Relaxed point defects in Mg3ZnSe4 (P-43m)

Each is one defect in a periodic cell, named by the atoms that it adds and removes. Nearby atoms may have rearranged, and its site needn't be the most stable one. Unless it was free, the lattice is the bulk crystal's, which may come from another functional.

One interstitial Se atom (Mg18Se25Zn6, charge +4), relaxed in r2SCAN+rVV10:
49
Lattice="-5.8575 -5.8575 5.8575 -5.8575 5.8575 5.8575 -5.8575 0 -11.715" pbc="T T T"
Se -7.335 1.489 -7.204
Mg -8.891 -2.668 -6.079
Zn -5.876 -0.052 -5.956
Mg -9.034 2.933 -5.934
Se -4.414 1.374 -4.57
Se -10.361 -4.381 -4.545
Se -7.34 -1.412 -4.463
Se -10.428 1.458 -4.471
Mg -8.833 0.123 -3.051
Mg -14.605 0.038 -2.961
Mg -2.915 0.059 -2.962
Mg -11.848 -2.852 -2.857
Mg -5.836 -2.757 -2.894
Mg -5.66 2.623 -2.885
Mg -11.736 2.99 -2.947
Se -7.542 -4.448 -1.662
Se -10.33 -1.322 -1.548
Se -10.235 4.465 -1.498
Se -4.476 -1.272 -1.434
Se -13.205 1.489 -1.397
Se -7.45 1.624 -1.435
Mg -8.978 -2.8 -0.068
Zn -11.69 0.041 -0.143
Zn -5.946 0.106 -0.008
Mg -9.221 2.775 0.102
Se -7.367 -1.422 1.298
Se -7.42 4.423 1.262
Se -4.519 1.501 1.368
Se -1.488 -1.358 1.466
Se -13.33 -1.299 1.493
Se -10.508 1.302 1.587
Se -13.962 1.088 1.851
Mg -5.941 -2.855 2.874
Mg -8.781 -0.03 2.915
Mg -2.988 0.151 2.89
Mg -5.975 2.894 2.871
Mg -13.473 -1.272 4.324
Se -4.572 -1.267 4.295
Se -7.292 -4.382 4.405
Se -10.433 -1.427 4.383
Se -7.418 1.486 4.398
Zn -6.062 5.643 5.651
Mg -8.828 -2.936 5.84
Zn -5.976 0.066 5.798
Mg -8.828 3.048 5.82
Zn -11.335 -0.262 6.297
Se -7.321 -1.432 7.223
Se -10.266 1.531 7.309
Se -10.361 -1.398 10.132

One interstitial Se atom (Mg18Se25Zn6, charge -1, atomic moments summing to 0.7 μB), relaxed in r2SCAN+rVV10:
49
Lattice="-5.8575 -5.8575 5.8575 -5.8575 5.8575 5.8575 -5.8575 0 -11.715" pbc="T T T"
Se -7.248 1.52 -7.429
Zn -5.817 0.143 -5.994
Mg -8.744 2.885 -5.853
Mg -8.896 -2.83 -5.769
Se -11.056 -4.196 -5.185
Se -7.223 -1.193 -4.582
Se -13.164 -1.331 -4.383
Se -10.31 1.446 -4.444
Se -9.056 -3.662 -3.238
Mg -3.112 -0.132 -3.118
Mg -6.22 -2.98 -2.963
Mg -11.57 -2.843 -2.991
Mg -8.8 0.003 -2.956
Mg -11.768 2.897 -2.934
Mg -14.604 0.018 -2.781
Se -4.582 -1.503 -1.53
Se -7.291 1.433 -1.45
Se -10.299 4.399 -1.461
Se -10.37 -1.208 -1.325
Se -13.198 1.523 -1.304
Mg -8.753 -2.936 -0.238
Zn -5.873 -0.038 -0.04
Mg -8.849 2.854 -0.008
Zn -11.758 0.121 0.119
Se -10.254 -4.345 1.293
Se -4.398 1.386 1.339
Se -7.328 -1.441 1.375
Se -7.299 4.275 1.449
Se -13.136 -1.455 1.462
Se -10.355 1.502 1.551
Mg -11.656 -2.961 2.926
Mg -5.918 -2.936 2.947
Mg -8.833 -0.044 2.91
Mg -2.896 0.017 2.863
Mg -5.857 2.771 2.893
Mg -14.339 -0.13 3.253
Se -7.473 -4.57 4.193
Se -4.46 -1.323 4.357
Se -7.356 1.4 4.415
Se -4.422 4.275 4.362
Se -10.189 -1.539 4.478
Se -12.813 1.248 4.789
Zn -6.094 5.542 5.59
Zn -5.893 0.024 5.843
Mg -8.95 2.858 5.787
Mg -8.616 -3.009 5.873
Zn -11.48 -0.216 6.114
Se -7.398 4.292 7.229
Se -10.228 1.407 7.447

One interstitial Se atom (Mg18Se25Zn6, charge +1, atomic moments summing to 0.6 μB), loosely relaxed in r2SCAN+rVV10:
49
Lattice="-5.8575 -5.8575 5.8575 -5.8575 5.8575 5.8575 -5.8575 0 -11.715" pbc="T T T"
Se -7.249 1.471 -7.29
Se -10.257 4.373 -7.29
Mg -8.722 -2.722 -5.858
Zn -11.681 0.064 -5.88
Zn -5.777 0.104 -5.863
Mg -8.776 2.899 -5.806
Se -10.948 -4.131 -5.167
Se -13.12 -1.37 -4.442
Se -7.183 -1.275 -4.431
Se -10.285 1.435 -4.391
Se -9.404 -3.924 -3.423
Mg -2.963 -0.026 -3.008
Mg -5.847 -2.866 -2.925
Mg -14.617 0.023 -2.864
Mg -8.737 0.059 -2.908
Mg -11.725 2.881 -2.881
Mg -11.76 -2.749 -2.776
Se -4.407 -1.397 -1.425
Se -7.247 1.469 -1.408
Se -10.25 -1.287 -1.323
Se -13.179 1.455 -1.322
Se -10.318 4.358 -1.347
Mg -8.706 -2.85 0.032
Zn -5.822 0.03 -0.007
Zn -11.736 0.079 0.115
Mg -8.782 2.87 0.058
Se -10.218 -4.354 1.394
Se -4.386 1.468 1.384
Se -7.268 4.409 1.422
Se -13.126 -1.448 1.464
Se -7.214 -1.376 1.457
Se -10.275 1.434 1.516
Mg -11.649 -2.939 2.942
Mg -5.797 -2.887 2.946
Mg -2.888 0.092 2.882
Mg -5.838 2.898 2.893
Mg -8.738 0.004 2.961
Mg -14.351 -0.291 3.329
Se -7.324 -4.446 4.323
Se -10.238 -1.427 4.438
Se -4.386 -1.291 4.38
Se -7.269 1.466 4.436
Se -12.968 1.46 4.579
Zn -6.144 5.515 5.644
Mg -8.737 -2.923 5.837
Mg -8.834 2.894 5.843
Zn -11.589 -0.066 5.958
Se -10.247 1.416 7.348
Se -7.347 4.337 7.335

One interstitial Se atom (Mg36Se49Zn12, charge +3, atomic moments summing to 0.6 μB), relaxed in r2SCAN+rVV10:
97
Lattice="5.8575 11.715 5.8575 5.8575 5.8575 -11.715 -5.8575 11.715 -5.8575" pbc="T T T"
Se 1.402 19.098 -16.16
Se 4.37 13.182 -13.186
Se 1.35 15.972 -13.068
Se 4.449 19.109 -13.116
Mg 2.819 20.582 -11.653
Zn 5.923 17.443 -11.646
Zn -0.08 17.618 -11.623
Mg 2.897 14.559 -11.504
Se 4.442 10.26 -10.318
Se -1.41 16.069 -10.297
Se 4.415 16.137 -10.26
Se 1.436 18.959 -10.286
Se 4.45 21.984 -10.289
Se 1.383 13.031 -10.222
Se 7.328 24.897 -10.229
Mg 2.953 11.657 -8.766
Mg -0.001 14.598 -8.76
Mg 5.855 14.638 -8.752
Mg 5.84 20.448 -8.776
Mg -0.008 20.468 -8.784
Mg 2.888 23.374 -8.787
Mg 5.645 26.272 -8.765
Mg 5.813 8.865 -8.681
Mg 2.914 17.548 -8.736
Se 4.449 7.237 -7.307
Se 1.448 10.217 -7.296
Se 7.291 10.349 -7.289
Se -1.456 13.104 -7.267
Se 4.422 13.12 -7.293
Se 1.41 16.106 -7.274
Se 7.288 16.149 -7.299
Se 4.419 18.975 -7.277
Se 1.417 21.949 -7.291
Se 7.27 21.94 -7.273
Se 4.379 24.747 -7.244
Zn 0.153 11.803 -6.002
Mg 2.962 8.742 -5.86
Mg 2.936 14.618 -5.866
Mg 8.744 14.635 -5.868
Mg -2.859 14.728 -5.903
Zn 11.639 17.435 -5.918
Zn 5.844 17.547 -5.865
Zn 0.022 17.585 -5.872
Mg 8.78 20.447 -5.856
Mg 2.92 20.47 -5.858
Mg 2.909 26.307 -5.86
Zn 5.84 11.74 -5.832
Zn 5.838 23.348 -5.84
Se -1.296 10.041 -4.565
Se 1.498 7.175 -4.483
Se 4.444 16.094 -4.454
Se 4.446 10.25 -4.449
Se 1.43 13.111 -4.416
Se 7.297 13.12 -4.429
Se 10.254 16.128 -4.425
Se -1.427 16.187 -4.425
Se 1.431 18.976 -4.427
Se 7.283 18.967 -4.446
Se 4.415 21.95 -4.416
Se -2.672 12.102 -3.177
Mg 0.067 14.73 -3.003
Mg 2.949 17.523 -2.988
Mg -0.002 20.495 -2.979
Mg 5.863 20.458 -2.961
Mg 2.93 23.413 -2.97
Mg 2.981 5.799 -2.938
Mg 0.233 8.652 -2.912
Mg -2.927 8.936 -2.934
Mg 2.983 11.692 -2.949
Mg 5.866 14.614 -2.941
Mg 8.746 17.556 -2.932
Se 1.413 4.422 -1.453
Se 4.485 18.896 -1.486
Se 1.428 21.994 -1.457
Se 4.426 7.256 -1.439
Se 1.457 10.283 -1.443
Se 4.447 13.116 -1.446
Se 1.457 16.146 -1.413
Se 7.306 16.091 -1.443
Se -1.417 19.034 -1.426
Mg 2.902 20.367 -0.237
Zn -0.097 17.491 -0.107
Mg 2.971 8.781 -0.009
Zn 5.868 11.681 -0.031
Mg 2.95 14.592 -0.024
Zn 5.878 17.483 -0.022
Zn 0.107 5.782 0.087
Se 1.422 7.32 1.413
Se 4.43 10.291 1.416
Se 1.406 13.127 1.396
Se 7.277 13.107 1.418
Se 4.444 16.086 1.412
Mg 2.937 5.904 2.921
Mg 2.932 11.699 2.918
Mg 5.869 14.593 2.912
Mg 2.926 17.403 2.927
Se 4.459 13.119 4.448
